Relaxed crystal structures

BaMg2Ag4 (I4/mmm), relaxed in r2SCAN:
{"group": "I4/mmm", "cell": {"a": 7.353, "c": 5.805}, "sites": [["Ba", "2a", 0, 0, 0], ["Mg", "4d", 0, 0.5, 0.25], ["Ag", "8h", 0.3089, 0.3089, 0]]}

BaMg2Cd4 (I4/mmm), relaxed in r2SCAN:
{"group": "I4/mmm", "cell": {"a": 7.669, "c": 5.991}, "sites": [["Ba", "2a", 0, 0, 0], ["Mg", "4d", 0, 0.5, 0.25], ["Cd", "8h", 0.3097, 0.3097, 0]]}

Na2BaCd4 (I4/mmm), relaxed in r2SCAN:
{"group": "I4/mmm", "cell": {"a": 8.116, "c": 5.88}, "sites": [["Ba", "2a", 0, 0, 0], ["Na", "4d", 0, 0.5, 0.25], ["Cd", "8h", 0.3149, 0.3149, 0]]}

Li2BaMg4 (I4/mmm), relaxed in r2SCAN:
{"group": "I4/mmm", "cell": {"a": 8.085, "c": 5.928}, "sites": [["Ba", "2a", 0, 0, 0], ["Li", "4d", 0, 0.5, 0.25], ["Mg", "8h", 0.3094, 0.3094, 0]]}

BaMg2Zn4 (I4/mmm), relaxed in r2SCAN:
{"group": "I4/mmm", "cell": {"a": 7.096, "c": 5.87}, "sites": [["Ba", "2a", 0, 0, 0], ["Mg", "4d", 0, 0.5, 0.25], ["Zn", "8h", 0.3193, 0.3193, 0]]}

BaMg2Cd4 (Pnma), relaxed in r2SCAN:
{"group": "Pnma", "cell": {"a": 9.729, "b": 5.961, "c": 12.328}, "sites": [["Ba", "4c", 0.253, 0.25, 0.5584], ["Cd", "8d", 0.0688, 0.5124, 0.3096], ["Mg", "4c", 0.1389, 0.25, 0.8558], ["Cd", "4c", 0.3108, 0.25, 0.25], ["Mg", "4c", 0.055, 0.25, 0.0993], ["Cd", "4c", 0.4085, 0.25, 0.0211]]}

Li2BaCd4 (I4/mmm), relaxed in r2SCAN:
{"group": "I4/mmm", "cell": {"a": 7.769, "c": 5.718}, "sites": [["Ba", "2a", 0, 0, 0], ["Li", "4d", 0, 0.5, 0.25], ["Cd", "8h", 0.3102, 0.3102, 0]]}

BaCd4Al2 (I4/mmm), relaxed in r2SCAN:
{"group": "I4/mmm", "cell": {"a": 7.757, "c": 5.562}, "sites": [["Ba", "2a", 0, 0, 0], ["Al", "4d", 0, 0.5, 0.25], ["Cd", "8h", 0.3059, 0.3059, 0]]}

BaCd2Zn4 (I4/mmm), relaxed in r2SCAN:
{"group": "I4/mmm", "cell": {"a": 7.091, "c": 5.759}, "sites": [["Ba", "2a", 0, 0, 0], ["Cd", "4d", 0, 0.5, 0.25], ["Zn", "8h", 0.3178, 0.3178, 0]]}

BaMg4Cd2 (P42/mnm), relaxed in r2SCAN:
{"group": "P4_2/mnm", "cell": {"a": 8.826, "c": 4.838}, "sites": [["Ba", "2b", 0, 0, 0.5], ["Mg", "8i", 0.0903, 0.3484, 0], ["Cd", "4g", 0.217, 0.783, 0]]}
